Relaxed structures: Pm-3m HfRu(111) on Fm-3m Rb2O(111)

1 cell of HfRu(111) on 1 of Rb2O(111), with [01-1] along [10-1]; the film is strained by +4.2% and +4.2% in the plane and −3.0% along its normal. The learned potential PET-MAD placed the film on the substrate, for up to three pairs of terminations. DFT then relaxed up to 6 Å on each side of the interface, with the rest of the substrate held and the rest of the film rigid, and the same atoms of each slab alone.

The interface (7 Hf, 5 O, 10 Rb and 7 Ru atoms), relaxed in r2SCAN+rVV10:
29
Lattice="4.7417 0 0 -2.3708 4.1064 0 0 0 44.8" pbc="T T F"
Rb 2.376 1.365 7.22
O -0.007 2.737 8.39
Rb -2.368 4.105 9.337
Rb 0 2.737 11.303
O 0 0 12.284
Rb 2.371 1.369 13.252
Rb 0 0 15.188
O 2.371 1.369 16.155
Rb 0 2.738 17.123
Rb 2.371 1.369 19.059
O 0 2.738 20.027
Rb -2.368 4.104 20.901
Rb 0.007 2.732 22.932
O -2.365 4.101 24.091
Rb 2.379 1.363 24.294
Hf -2.358 4.098 26.136
Ru 0.008 2.733 27.089
Hf 2.386 1.36 27.895
Ru -2.354 4.097 28.841
Hf 0.02 2.727 29.699
Ru 2.393 1.357 30.611
Hf -2.35 4.095 31.494
Ru 0.021 2.727 32.396
Hf 2.393 1.357 33.35
Ru -2.35 4.096 34.209
Hf 0.022 2.725 35.136
Ru 2.392 1.357 35.99
Hf -2.346 4.092 36.889
Ru 0.029 2.722 37.565

The strained slab of Pm-3m HfRu(111) alone (7 Hf and 7 Ru atoms), relaxed in r2SCAN+rVV10:
14
Lattice="4.7417 0 0 -2.3708 4.1064 0 0 0 25.6" pbc="T T F"
Hf -2.353 4.099 7.159
Ru 0.014 2.733 8.001
Hf 2.39 1.361 8.744
Ru -2.351 4.098 9.678
Hf 0.02 2.729 10.596
Ru 2.393 1.36 11.495
Hf -2.351 4.098 12.391
Ru 0.02 2.73 13.293
Hf 2.392 1.36 14.247
Ru -2.351 4.099 15.106
Hf 0.022 2.728 16.033
Ru 2.391 1.361 16.887
Hf -2.347 4.096 17.786
Ru 0.028 2.725 18.463

The interface (7 Hf, 5 O, 10 Rb and 7 Ru atoms), relaxed in r2SCAN+rVV10:
29
Lattice="4.7417 0 0 -2.3708 4.1064 0 0 0 44.8" pbc="T T F"
Rb 2.376 1.365 7.243
O -0.007 2.737 8.412
Rb -2.368 4.105 9.36
Rb 0 2.737 11.325
O 0 0 12.306
Rb 2.371 1.369 13.274
Rb 0 0 15.21
O 2.371 1.369 16.178
Rb 0 2.738 17.146
Rb 2.371 1.369 19.082
O 0 2.738 20.05
Rb -2.369 4.104 20.966
Rb 0.007 2.731 22.941
O -2.364 4.1 23.896
Rb 2.38 1.361 24.42
Ru -2.358 4.095 26.01
Hf -0.007 2.74 26.929
Ru 2.372 1.366 27.854
Hf 4.737 0.001 28.678
Ru -0.002 2.737 29.59
Hf 2.366 1.37 30.485
Ru 4.737 0.001 31.381
Hf -0.005 2.739 32.282
Ru 2.367 1.37 33.213
Hf 4.738 0 34.121
Ru -0.004 2.737 35.017
Hf 2.367 1.37 35.972
Ru 4.74 0.001 36.694
Hf -0.004 2.739 37.55

The strained slab of Pm-3m HfRu(111) alone (7 Hf and 7 Ru atoms), relaxed in r2SCAN+rVV10:
14
Lattice="4.7417 0 0 -2.3708 4.1064 0 0 0 25.6" pbc="T T F"
Ru -2.356 4.093 7.152
Hf 0 2.734 7.82
Ru 2.382 1.36 8.715
Hf -2.367 4.102 9.578
Ru 0.004 2.732 10.5
Hf 2.374 1.365 11.378
Ru -2.368 4.104 12.298
Hf 0.003 2.735 13.2
Ru 2.374 1.366 14.131
Hf -2.367 4.103 15.038
Ru 0.003 2.734 15.934
Hf 2.374 1.366 16.889
Ru -2.365 4.104 17.611
Hf 0.004 2.736 18.467
